Relaxed point defects in V2C (Pbcn)

Each is one defect in a periodic cell, named by the atoms that it adds and removes. Nearby atoms may have rearranged, and its site needn't be the most stable one. Unless it was free, the lattice is the bulk crystal's, which may come from another functional.

Hf in place of one V atom (C32HfV63), relaxed in r2SCAN:
96
Lattice="9.0222 -5.7379 0 18.0444 0 0 -9.0222 11.4757 10.0048" pbc="T T T"
V 14.638 -5.058 0.373
V 19.142 -5.069 0.379
V 23.63 -5.076 0.381
Hf 10.064 -5.05 0.377
V 5.667 -2.192 0.387
V 10.143 -2.152 0.378
V 14.681 -2.202 0.379
V 19.232 -2.235 0.381
C 13.528 -3.602 1.243
C 6.757 -0.702 1.249
C 18.047 -3.591 1.253
C 22.56 -3.601 1.251
C 8.923 -3.47 1.309
C 20.367 -0.8 1.28
C 11.273 -0.723 1.257
C 15.761 -0.718 1.261
V 12.352 -2.223 2.107
V 16.899 -2.18 2.114
V 21.416 -2.236 2.141
V 3.439 0.637 2.127
V 7.925 0.684 2.126
V 12.432 0.661 2.117
V 16.897 0.699 2.133
V 7.815 -2.148 2.196
V 5.603 -0.666 2.888
V 10.109 -0.665 2.891
V 14.62 -0.677 2.888
V 19.172 -0.695 2.915
V 1.13 2.207 2.909
V 5.672 2.197 2.875
V 10.179 2.189 2.886
V 14.688 2.195 2.889
C 11.281 0.72 3.747
C 4.505 3.578 3.738
C 2.263 0.727 3.751
C 6.767 0.727 3.757
C 15.78 0.722 3.763
C -0.01 3.607 3.786
C 9.023 3.587 3.754
C 13.543 3.589 3.765
V 3.352 2.194 4.621
V 7.864 2.207 4.623
V 12.377 2.195 4.625
V 16.875 2.201 4.646
V -1.087 5.089 4.643
V 3.415 5.059 4.598
V 7.929 5.068 4.622
V 12.448 5.071 4.632
V 5.61 0.678 5.384
V 10.125 0.676 5.376
V 14.635 0.667 5.386
V 19.145 0.668 5.386
V 1.166 3.531 5.388
V 5.669 3.544 5.375
V 10.188 3.542 5.382
V 14.71 3.545 5.382
C 4.513 2.15 6.247
C 13.553 2.159 6.245
C 2.275 5.009 6.222
C 9.027 2.147 6.251
C 18.051 2.144 6.258
C -2.25 5.032 6.263
C 6.772 5.012 6.251
C 11.281 5.018 6.257
V 3.357 3.533 7.118
V 7.868 3.538 7.119
V 12.381 3.542 7.112
V 16.891 3.543 7.122
V -1.081 6.416 7.149
V 3.462 6.383 7.07
V 7.934 6.405 7.118
V 12.439 6.411 7.125
V 1.127 5.046 7.84
V 5.618 5.06 7.883
V 10.113 5.072 7.882
V 14.618 5.077 7.878
V -3.353 7.933 7.876
V 5.688 7.943 7.876
V 10.184 7.936 7.885
V 1.187 7.955 7.862
C 2.333 6.446 8.659
C 6.773 6.461 8.746
C -4.503 9.313 8.748
C -0.013 9.324 8.747
C 4.517 9.331 8.745
C 11.277 6.454 8.753
C 15.768 6.47 8.762
C 9.034 9.338 8.758
V 3.377 7.926 9.589
V 7.88 7.925 9.619
V 12.377 7.922 9.623
V -1.227 7.979 9.65
V 7.816 10.734 9.592
V -5.573 10.79 9.613
V -1.098 10.818 9.626
V 3.403 10.792 9.622

Hf in place of one C atom (C31HfV64), relaxed in r2SCAN:
96
Lattice="9.0222 -5.7379 0 18.0444 0 0 -9.0222 11.4757 10.0048" pbc="T T T"
V 14.707 -5.126 0.438
V 19.164 -5.099 0.41
V 23.651 -5.07 0.363
V 10.104 -5.04 0.376
V 5.672 -2.266 0.414
V 14.76 -2.214 0.39
V 19.2 -2.189 0.387
C 22.473 -3.633 1.244
C 6.886 -0.878 1.237
C 2.243 -0.695 1.248
C 13.621 -3.634 1.259
C 18.047 -3.613 1.252
Hf 9.025 -1.936 1.252
C 11.164 -0.877 1.266
C 15.806 -0.695 1.255
V 12.378 -2.265 2.089
V 16.894 -2.189 2.116
V 21.334 -2.214 2.113
V 7.907 0.639 2.092
V 12.365 0.612 2.065
V 3.421 0.668 2.14
V 16.967 0.698 2.127
V 7.242 -2.474 2.629
V 5.561 -0.687 2.871
V 14.647 -0.698 2.877
V 19.126 -0.667 2.87
V 5.697 2.199 2.894
V 10.17 2.207 2.882
V 1.152 2.108 3.008
V 14.45 2.061 2.965
V 10.175 -0.602 3.096
C 6.768 0.692 3.739
C -0.022 3.564 3.725
C 4.505 3.585 3.74
C 9.015 3.598 3.747
C 15.786 0.725 3.751
C 20.313 0.683 3.781
C 11.329 0.795 3.776
C 13.443 3.606 3.754
V 3.348 2.202 4.625
V 7.847 2.206 4.594
V -1.09 5.065 4.636
V 3.446 5.094 4.616
V 7.918 5.065 4.623
V 12.34 2.237 4.668
V 16.891 2.151 4.734
V 12.434 5.074 4.659
V 14.71 3.542 5.335
V 5.601 0.674 5.371
V 10.14 0.681 5.411
V 14.623 0.659 5.401
V 19.138 0.66 5.411
V 1.156 3.538 5.403
V 5.674 3.531 5.382
V 10.169 3.56 5.378
C 8.99 2.149 6.201
C -2.255 5.013 6.235
C 2.273 5.002 6.249
C 4.514 2.145 6.254
C 18.081 2.149 6.307
C 13.536 2.172 6.254
C 6.754 5.002 6.259
C 11.282 5.013 6.273
V 3.353 3.531 7.126
V 7.872 3.537 7.106
V 16.903 3.56 7.13
V -1.089 6.397 7.097
V 3.427 6.397 7.106
V 7.91 6.419 7.097
V 12.448 6.412 7.137
V 12.362 3.542 7.173
V 14.637 5.074 7.848
V 1.159 7.888 7.775
V 5.71 7.974 7.839
V 1.109 5.065 7.885
V 5.581 5.094 7.892
V 10.117 5.065 7.872
V -3.343 7.94 7.883
V 10.203 7.944 7.914
C 15.781 6.421 8.727
C 6.721 6.533 8.732
C 11.282 6.43 8.769
C 2.264 6.463 8.757
C -4.5 9.323 8.768
C 0.027 9.301 8.783
C 4.607 9.344 8.753
C 9.034 9.335 8.761
V 7.874 5.135 9.413
V -1.147 7.845 9.5
V 3.599 7.799 9.543
V 7.88 7.945 9.626
V 12.353 7.937 9.614
V -5.62 10.778 9.631
V 3.466 10.789 9.636
V 7.946 10.808 9.638
V 1.784 9.002 9.879
